Relaxed point defects in V5Si3 (I4/mcm)

Each is one defect in a periodic cell, named by the atoms that it adds and removes. Nearby atoms may have rearranged, and its site needn't be the most stable one. Unless it was free, the lattice is the bulk crystal's, which may come from another functional.

Cu in place of one V atom (CuSi18V29), relaxed in r2SCAN:
48
Lattice="0 9.3507 0 -9.3507 0 0 4.6753 -4.6753 7.0449" pbc="T T T"
V -4.675 0 1.174
Si 0 0 1.174
Si -4.675 4.675 1.174
Cu 0 4.675 1.174
Si -6.221 -1.545 2.353
V -2.098 -0.707 2.35
V -7.252 0.707 2.35
Si -3.13 1.545 2.353
V -0.723 2.082 2.353
V -5.382 2.577 2.35
Si 1.533 3.143 2.361
V -2.593 3.953 2.353
V -6.758 5.398 2.353
Si -1.533 6.208 2.361
V -3.969 6.774 2.35
V 0.723 7.268 2.353
V -4.675 0 3.534
Si 0 0 3.519
Si -4.675 4.675 3.519
V 0 4.675 3.598
Si 1.567 -3.108 4.702
V -5.36 -2.575 4.705
V -0.685 -2.1 4.688
Si -3.108 -1.567 4.691
V 2.1 -0.685 4.705
V -2.1 0.685 4.705
Si 3.108 1.567 4.691
V 0.685 2.1 4.688
V -3.991 2.575 4.705
Si -1.567 3.108 4.702
V 2.575 3.991 4.688
V -2.575 5.36 4.688
V -4.675 0 5.795
Si 0 0 5.874
Si -4.675 4.675 5.874
V 0 4.675 5.86
V 2.577 -3.969 7.043
Si -1.545 -3.13 7.04
V -3.953 -2.593 7.041
V 0.707 -2.098 7.043
Si 3.143 -1.533 7.032
V -2.082 -0.723 7.041
V 2.082 0.723 7.041
Si -3.143 1.533 7.032
V -0.707 2.098 7.043
V 3.953 2.593 7.041
Si 1.545 3.13 7.04
V -2.577 3.969 7.043

Cu in place of one Si atom (CuSi17V30), relaxed in r2SCAN:
48
Lattice="0 9.3507 0 -9.3507 0 0 4.6753 -4.6753 7.0449" pbc="T T T"
Si -6.228 1.547 0.009
Si -1.547 3.122 0.009
Si -7.804 6.228 0.009
Si -3.122 7.804 0.009
V -4.675 0 1.174
Cu 0 0 1.174
Si -4.675 4.675 1.174
V 0 4.675 1.174
Si -6.228 -1.547 2.34
Si -3.122 1.547 2.34
Si 1.547 3.122 2.34
Si -1.547 6.228 2.34
V -2.133 -0.709 2.363
V -7.217 0.709 2.363
V -0.709 2.133 2.363
V -5.369 2.579 2.356
V -2.579 3.982 2.356
V -6.771 5.369 2.356
V -3.982 6.771 2.356
V 0.709 7.217 2.363
V -4.675 0 3.518
Si 0 0 3.457
Si -4.675 4.675 3.546
V 0 4.675 3.518
V -5.373 -2.585 4.697
V -0.698 -2.09 4.696
Si -3.131 -1.545 4.697
V 2.09 -0.698 4.696
V -2.09 0.698 4.696
Si -6.22 1.545 4.697
V 0.698 2.09 4.696
V -3.977 2.585 4.697
Si -1.545 3.131 4.697
V 2.585 3.977 4.697
V -2.585 5.373 4.697
Si 1.545 6.22 4.697
Si 0 0 5.847
V -4.675 0 5.875
Si -4.675 4.675 5.936
V 0 4.675 5.875
V 2.542 -3.967 7.031
V -3.967 -2.542 7.031
V 0.693 -2.096 7.037
V -2.096 -0.693 7.037
V 2.096 0.693 7.037
V -0.693 2.096 7.037
V 3.967 2.542 7.031
V -2.542 3.967 7.031
